Relaxed structures: Fm-3m KH(100) on P42/mnm SnO2(100)

6 cells of KH(100) on 6 of SnO2(100), with [011] along [01-2]; the film is strained by +1.2% and −4.9% in the plane and +0.5% along its normal. The learned potential PET-MAD placed the film on the substrate, for up to three pairs of terminations. DFT then relaxed up to 6 Å on each side of the interface, with the rest of the substrate held and the rest of the film rigid, and the same atoms of each slab alone.

The interface (42 H, 42 K, 96 O and 48 Sn atoms), relaxed in r2SCAN+rVV10:
228
Lattice="6.4097 4.7519 0 -6.4097 9.5039 0 0 0 51.84" pbc="T T F"
O -0.001 1.725 6.612
O -3.206 6.477 6.612
O -0.001 6.477 6.612
O 3.204 6.477 6.612
O -3.206 11.229 6.612
O -0.001 11.229 6.612
Sn 1.601 2.321 7.646
Sn -1.603 7.073 7.646
Sn 1.601 7.073 7.646
Sn 4.806 7.073 7.646
Sn -1.603 11.825 7.646
Sn 1.601 11.825 7.646
O 0 3.425 8.506
O 3.205 3.425 8.506
O -3.205 8.177 8.506
O 0 8.177 8.506
O 3.205 8.177 8.506
O 0 12.929 8.506
O -1.604 5.725 9.164
O 1.601 5.725 9.164
O 4.806 5.725 9.164
O -4.809 10.477 9.164
O -1.604 10.477 9.164
O 1.601 10.477 9.164
Sn -0.001 0.005 10.048
Sn -3.206 4.757 10.048
Sn -0.001 4.757 10.048
Sn 3.203 4.757 10.048
Sn -3.206 9.509 10.048
Sn -0.001 9.509 10.048
O -1.604 3.822 10.956
O 1.601 3.822 10.956
O 4.806 3.822 10.956
O -4.809 8.574 10.956
O -1.604 8.574 10.956
O 1.601 8.574 10.956
O 0 1.451 11.507
O -3.205 6.203 11.507
O 0 6.203 11.507
O 3.205 6.203 11.507
O -3.205 10.955 11.507
O 0 10.955 11.507
Sn -1.602 2.376 12.42
Sn 1.602 2.376 12.42
Sn -4.807 7.128 12.42
Sn -1.602 7.128 12.42
Sn 1.602 7.128 12.42
Sn -1.602 11.88 12.42
O 0 3.3 13.344
O 3.205 3.3 13.344
O -3.205 8.052 13.344
O 0 8.052 13.344
O 3.205 8.052 13.344
O 0 12.803 13.344
O -1.602 5.676 13.873
O 1.602 5.676 13.873
O 4.807 5.676 13.873
O -4.807 10.427 13.873
O -1.602 10.427 13.873
O 1.602 10.427 13.873
Sn 0 0 14.796
Sn -3.205 4.752 14.796
Sn 0 4.752 14.796
Sn 3.205 4.752 14.796
Sn -3.205 9.504 14.796
Sn 0 9.504 14.796
O -1.602 3.828 15.72
O 1.602 3.828 15.72
O 4.807 3.828 15.72
O -4.807 8.58 15.72
O -1.602 8.58 15.72
O 1.602 8.58 15.72
O 0 1.452 16.249
O -3.205 6.204 16.249
O 0 6.204 16.249
O 3.205 6.204 16.249
O -3.205 10.956 16.249
O 0 10.956 16.249
Sn -1.602 2.376 17.172
Sn 1.602 2.376 17.172
Sn -4.807 7.128 17.172
Sn -1.602 7.128 17.172
Sn 1.602 7.128 17.172
Sn -1.602 11.88 17.172
O 0 3.3 18.096
O 3.205 3.3 18.096
O -3.205 8.052 18.096
O 0 8.052 18.096
O 3.205 8.052 18.096
O 0 12.803 18.096
O -1.602 5.676 18.625
O 1.602 5.676 18.625
O 4.807 5.676 18.625
O -4.807 10.427 18.625
O -1.602 10.427 18.625
O 1.602 10.427 18.625
Sn 0 0 19.548
Sn -3.205 4.752 19.548
Sn 0 4.752 19.548
Sn 3.205 4.752 19.548
Sn -3.205 9.504 19.548
Sn 0 9.504 19.548
O -1.602 3.832 20.485
O 1.599 3.831 20.48
O 4.808 3.831 20.474
O -4.806 8.585 20.476
O -1.603 8.585 20.484
O 1.604 8.582 20.477
O -0.004 1.438 21.034
O -3.199 6.197 21.022
O -0.007 6.194 21.022
O 3.214 6.19 21.028
O -3.212 10.948 21.016
O 0.003 10.944 21.019
Sn -1.598 2.382 21.936
Sn 1.598 2.375 21.93
Sn -4.802 7.133 21.915
Sn -1.602 7.13 21.933
Sn 1.601 7.122 21.915
Sn -1.606 11.879 21.912
O 3.199 3.333 22.832
O 0.004 8.082 22.847
O 3.2 8.076 22.845
O 0.004 12.832 22.831
O 0.004 3.335 22.87
O -3.203 8.083 22.86
O -1.608 5.797 23.497
O 1.601 5.783 23.456
O 4.811 5.805 23.506
O -4.806 10.536 23.483
O -1.612 10.547 23.456
O 1.617 10.546 23.456
Sn 3.206 4.698 24.311
Sn 3.2 9.431 24.329
Sn -3.201 9.451 24.346
Sn 0.006 9.491 24.295
Sn -0.004 14.182 24.324
Sn 0 4.722 24.353
O 4.796 4.019 25.362
O -1.61 4.099 25.42
O -4.813 8.884 25.436
O -1.571 8.939 25.439
O 1.583 8.91 25.426
O 1.617 4.209 25.467
K -2.032 11.791 27.738
K 0.054 8.489 27.844
K -0.989 3.006 27.905
K -3.167 6.071 28.02
K 2.172 5.255 28.081
K -5.261 9.241 28.12
H -0.464 5.767 28.189
H 0.559 11.235 28.196
H 1.703 2.479 28.314
H 4.884 5.02 28.353
H 2.756 8.045 28.352
H -2.63 8.867 28.37
K 1.678 2.527 31.009
K 4.873 4.94 31.027
K -0.474 5.733 30.978
H -3.148 6.106 31.013
K 2.737 8.074 31.017
K -2.589 8.905 31.02
K 0.58 11.238 30.968
H -0.988 2.974 31.067
H 2.186 5.302 31.055
H 0.072 8.481 31.081
H -5.276 9.253 31.078
H -2.062 11.68 31.087
H 1.67 2.546 33.865
K -1.001 2.942 33.865
H 4.874 4.922 33.865
K 2.204 5.318 33.865
H -0.467 5.714 33.865
K -3.138 6.11 33.865
H 2.738 8.09 33.865
K 0.067 8.486 33.865
H -2.604 8.882 33.865
K -5.274 9.278 33.865
H 0.601 11.258 33.865
K -2.069 11.654 33.865
K 1.67 2.546 36.69
H -1.001 2.942 36.69
K 4.874 4.922 36.69
H 2.204 5.318 36.69
K -0.467 5.714 36.69
H -3.138 6.11 36.69
K 2.738 8.09 36.69
H 0.067 8.486 36.69
K -2.604 8.882 36.69
H -5.274 9.278 36.69
K 0.601 11.258 36.69
H -2.069 11.654 36.69
H 1.67 2.546 39.514
K -1.001 2.942 39.514
H 4.874 4.922 39.514
K 2.204 5.318 39.514
H -0.467 5.714 39.514
K -3.138 6.11 39.514
H 2.738 8.09 39.514
K 0.067 8.486 39.514
H -2.604 8.882 39.514
K -5.274 9.278 39.514
H 0.601 11.258 39.514
K -2.069 11.654 39.514
K 1.674 2.552 42.321
H -1 2.948 42.326
K 4.879 4.928 42.321
H 2.205 5.324 42.326
K -0.463 5.72 42.321
H -3.137 6.116 42.326
K 2.742 8.096 42.321
H 0.068 8.492 42.326
K -2.599 8.888 42.321
H -5.273 9.284 42.326
K 0.606 11.264 42.321
H -2.068 11.66 42.326
H 1.659 2.545 45.102
H 4.864 4.921 45.102
H -0.477 5.713 45.102
H 2.728 8.089 45.102
H -2.614 8.881 45.102
H 0.591 11.257 45.102
K -1.005 2.945 45.152
K 2.2 5.321 45.152
K -3.141 6.112 45.152
K 0.064 8.488 45.152
K -5.278 9.28 45.152
K -2.073 11.656 45.152

The strained slab of Fm-3m KH(100) alone (42 H and 42 K atoms), relaxed in r2SCAN+rVV10:
84
Lattice="6.4097 4.7519 0 -6.4097 9.5039 0 0 0 30.24" pbc="T T F"
H 1.673 2.547 6.718
K -0.985 2.942 6.662
H 4.879 4.921 6.715
K 2.216 5.322 6.656
H -0.46 5.715 6.71
K -3.128 6.114 6.655
H 2.746 8.088 6.715
K 0.078 8.49 6.67
H -2.604 8.876 6.709
K -5.26 9.279 6.666
H 0.599 11.257 6.717
K -2.061 11.656 6.665
K 1.679 2.549 9.502
H -0.998 2.941 9.491
K 4.885 4.93 9.492
H 2.204 5.323 9.496
K -0.457 5.708 9.492
H -3.135 6.11 9.483
K 2.747 8.092 9.499
H 0.067 8.489 9.489
K -2.597 8.881 9.495
H -5.273 9.276 9.494
K 0.608 11.256 9.499
H -2.073 11.653 9.487
H 1.686 2.543 12.297
K -0.984 2.939 12.297
H 4.891 4.919 12.297
K 2.221 5.315 12.297
H -0.45 5.711 12.297
K -3.121 6.107 12.297
H 2.755 8.087 12.297
K 0.084 8.483 12.297
H -2.587 8.879 12.297
K -5.257 9.275 12.297
H 0.618 11.255 12.297
K -2.053 11.651 12.297
K 1.686 2.543 15.122
H -0.984 2.939 15.122
K 4.891 4.919 15.122
H 2.221 5.315 15.122
K -0.45 5.711 15.122
H -3.121 6.107 15.122
K 2.755 8.087 15.122
H 0.084 8.483 15.122
K -2.587 8.879 15.122
H -5.257 9.275 15.122
K 0.618 11.255 15.122
H -2.053 11.651 15.122
H 1.686 2.543 17.947
K -0.984 2.939 17.947
H 4.891 4.919 17.947
K 2.221 5.315 17.947
H -0.45 5.711 17.947
K -3.121 6.107 17.947
H 2.755 8.087 17.947
K 0.084 8.483 17.947
H -2.587 8.879 17.947
K -5.257 9.275 17.947
H 0.618 11.255 17.947
K -2.053 11.651 17.947
K 1.691 2.549 20.754
H -0.983 2.945 20.758
K 4.896 4.925 20.754
H 2.222 5.321 20.758
K -0.446 5.717 20.754
H -3.12 6.113 20.758
K 2.759 8.093 20.754
H 0.085 8.489 20.758
K -2.582 8.885 20.754
H -5.256 9.281 20.758
K 0.622 11.261 20.754
H -2.051 11.657 20.758
H 1.676 2.542 23.535
H 4.881 4.918 23.535
H -0.46 5.71 23.535
H 2.744 8.086 23.535
H -2.597 8.878 23.535
H 0.608 11.254 23.535
K -0.988 2.941 23.585
K 2.217 5.317 23.585
K -3.124 6.109 23.585
K 0.081 8.485 23.585
K -5.261 9.277 23.585
K -2.056 11.653 23.585
